Relaxed structures: GaAs/In0.0625Al0.3125Ga0.625As on In0.125Al0.875As(001)

Each layer is strained to the substrate's lattice, and an alloy is one quasirandom cell.

A superlattice of the two layers (Al8As48Ga39In), relaxed in r2SCAN:
96
Lattice="8.0865 0 0 0 8.0865 0 0 0 33.7224" pbc="T T T"
Ga 4.046 0 0.666
Ga 8.083 0 0.677
Ga 4.046 4.043 0.666
Ga 8.083 4.043 0.666
As 2.024 0 2.069
As 6.062 0 2.072
As 2.022 4.043 2.065
As 6.065 4.043 2.068
Ga 2.022 2.022 3.467
Ga 6.064 2.022 3.469
Ga 2.022 6.064 3.467
Ga 6.064 6.064 3.469
As 0 2.022 4.869
As 4.043 2.022 4.869
As 0 6.065 4.869
As 4.043 6.064 4.869
Ga 0 0 6.27
Ga 4.043 0 6.27
Ga 0 4.043 6.27
Ga 4.043 4.043 6.27
As 2.022 0 7.672
As 6.065 0 7.672
As 2.022 4.043 7.671
As 6.065 4.043 7.671
Ga 2.022 2.022 9.073
Ga 6.065 2.022 9.073
Ga 2.022 6.064 9.073
Ga 6.065 6.064 9.073
As 0 2.023 10.474
As 4.043 2.022 10.476
As 0 6.063 10.474
As 4.043 6.064 10.476
Ga 0 0 11.871
Ga 4.043 0 11.877
Ga 0 4.043 11.878
Ga 4.043 4.043 11.879
As 2.018 0 13.274
As 6.068 0 13.273
As 2.021 4.043 13.28
As 6.065 4.043 13.279
Ga 2.018 2.019 14.678
Ga 6.068 2.019 14.677
Ga 2.018 6.067 14.678
Ga 6.068 6.067 14.677
As 4.044 2.011 16.069
As 8.085 2.017 16.088
As 4.044 6.075 16.069
As 8.085 6.07 16.088
Ga 4.042 4.043 17.445
Al 0.004 0 17.496
Ga 4.044 0 17.489
Ga 0.001 4.043 17.481
As 2.025 0 18.902
As 6.063 0 18.896
As 2.044 4.043 18.863
As 6.043 4.043 18.858
Al 2.042 2.04 20.278
Ga 6.04 2.039 20.281
Al 2.042 6.047 20.278
Ga 6.04 6.047 20.281
As 0.001 2.119 21.63
As 0.001 5.968 21.63
As 4.039 2.02 21.724
As 4.039 6.067 21.724
In 0 0 23.132
Al 4.048 0 23.143
Ga 4.045 4.043 23.135
Al 8.082 4.043 23.125
As 2.019 4.043 24.541
As 6.065 4.043 24.544
As 2.118 0 24.633
As 5.973 0 24.635
Ga 2.039 2.044 25.988
Ga 6.048 2.044 25.988
Ga 2.039 6.043 25.988
Ga 6.048 6.043 25.988
As 4.044 2.043 27.408
As 8.085 2.025 27.372
As 4.044 6.043 27.408
As 8.085 6.062 27.372
Al 0.001 0 28.772
Ga 4.045 0 28.785
Ga 4.043 4.043 28.82
Ga 8.086 4.043 28.779
As 2.016 0 30.183
As 6.07 0 30.182
As 2.011 4.043 30.202
As 6.074 4.043 30.2
Al 2.018 2.017 31.586
Ga 6.067 2.018 31.595
Al 2.018 6.069 31.586
Ga 6.067 6.069 31.595
As 0.002 2.017 32.992
As 4.04 2.021 32.985
As 0.002 6.07 32.992
As 4.04 6.065 32.985
